Relaxed crystal structures

Sc3S4 (I4/mmm), relaxed in r2SCAN:
{"group": "I4/mmm", "cell": {"a": 5.183, "c": 10.257}, "sites": [["Sc", "2a", 0, 0, 0], ["Sc", "4d", 0, 0.5, 0.25], ["S", "4c", 0, 0.5, 0], ["S", "4e", 0, 0, 0.25]]}

Sc4S (R-3m), relaxed in r2SCAN:
{"group": "R-3m", "cell": {"a": 3.438, "c": 33.465}, "sites": [["Sc", "6c", 0, 0, 0.2056], ["Sc", "6c", 0, 0, 0.381], ["S", "3a", 0, 0, 0]]}

Sc3S (Cmcm), relaxed in r2SCAN:
{"group": "Cmcm", "cell": {"a": 3.531, "b": 10.888, "c": 8.322}, "sites": [["Sc", "4c", 0, 0.0723, 0.25], ["Sc", "8f", 0, 0.3595, 0.0492], ["S", "4c", 0, 0.7582, 0.25]]}

ScS (P63/mmc), relaxed in r2SCAN:
{"group": "P6_3/mmc", "cell": {"a": 3.641, "c": 12.365}, "sites": [["Sc", "4f", "1/3", "2/3", 0.6165], ["S", "2a", 0, 0, 0], ["S", "2c", "1/3", "2/3", 0.25]]}
